Relaxed crystal structures

LaHg2 (P63/mmc), relaxed in r2SCAN:
{"group": "P6_3/mmc", "cell": {"a": 6.184, "c": 9.39}, "sites": [["La", "4f", "1/3", "2/3", 0.0548], ["Hg", "2a", 0, 0, 0], ["Hg", "6h", 0.829, 0.658, 0.25]]}
